Relaxed surfaces of Ta4MoC4 (P3m1)

Miller indices refer to the conventional cell with roughly a = 3.1 Å, c = 12.5 Å. A slab's termination, or an adsorbate's site, needn't be the most stable one. Unless it was free, the lattice is the bulk crystal's, which may come from another functional.

A (01-13) slab (20 C, 5 Mo and 20 Ta atoms), relaxed in r2SCAN with the first 9 atoms held:
45
Lattice="3.1319 0 0 -1.566 14.9233 0 0 0 24.5449" pbc="T T F"
Ta 0 10.155 11.997
C 1.566 11.645 12.106
Ta 0 13.24 12.147
C 1.566 14.826 12.194
Ta 1.566 1.468 12.255
C 0 3.07 12.292
Ta 1.566 4.656 12.338
C 0 6.245 12.383
Mo 1.566 7.651 12.548
C 1.567 8.661 7.497
C 1.566 11.846 7.573
C 0 0.061 7.672
Ta 0.001 7.222 7.693
Ta 0.001 10.258 7.73
C 0 3.234 7.752
Ta 0 13.408 7.804
Ta 1.565 1.626 7.916
Mo 1.566 4.601 8.079
Ta 1.567 8.686 9.796
C 0 10.186 9.827
Ta 1.566 11.752 9.893
C 0 13.335 9.898
C 1.566 1.578 10.02
Ta 1.566 14.91 9.972
Ta 0 3.164 10.079
C 1.566 4.756 10.11
Mo -0.002 6.198 10.244
Ta 1.567 11.631 14.312
C 0 13.148 14.379
Ta 1.566 14.739 14.415
C 1.566 1.393 14.464
Ta 0 2.946 14.525
C 1.566 4.554 14.587
Ta 0 6.133 14.587
C 1.565 7.699 14.68
Mo -0.002 9.116 14.717
Ta 0 13.198 16.507
Ta 1.566 1.347 16.569
Ta 1.566 4.454 16.685
C 0 2.906 16.835
Ta 1.565 7.607 16.766
Mo 1.564 10.546 16.757
C 1.566 14.647 16.762
C -0.001 6.042 16.888
C -0.002 9.21 16.991

A (01-12) slab (20 C, 5 Mo and 20 Ta atoms), relaxed in r2SCAN with the first 17 atoms held:
45
Lattice="3.1319 0 0 0 13.6353 0 0 0 27.4672" pbc="T T F"
C 0 2.64 11.536
Ta 1.566 4.197 11.846
C 0 5.756 12.156
Ta 0 9.675 12.427
Mo 1.566 7.114 12.552
C 1.566 11.127 12.783
Ta 0 12.692 13.089
C 1.566 0.613 13.4
Ta 0 2.147 13.721
C 1.566 3.719 14.024
Ta 0 5.276 14.335
C 1.566 6.835 14.644
Ta 1.566 10.754 14.915
Mo 0 8.193 15.04
C 0 12.206 15.271
Ta 1.566 0.136 15.578
C 0 1.692 15.888
Ta 0 7.601 7.785
C 1.566 8.99 7.762
Ta 0 10.523 8.27
C 1.566 12.094 8.367
Ta 0 13.59 8.848
C 1.566 1.521 8.97
Ta 0 3.026 9.469
C 1.566 4.603 9.559
Mo 0 5.94 10.017
Ta 1.566 8.593 10.022
C 0 10.085 10.314
Ta 1.566 11.62 10.648
C 0 13.175 10.894
Ta 1.566 1.078 11.237
Ta 1.566 3.219 16.196
C 0 4.787 16.525
Ta 1.566 6.339 16.772
C 0 7.878 17.138
Mo 1.566 9.281 17.432
Ta 0 11.925 17.475
C 1.566 13.345 17.869
Ta 0 1.315 17.954
C 1.566 2.795 18.477
Ta 0 4.338 18.574
C 1.566 5.861 19.042
Ta 0 7.394 19.166
Mo 0 10.208 19.623
C 1.566 8.933 19.677
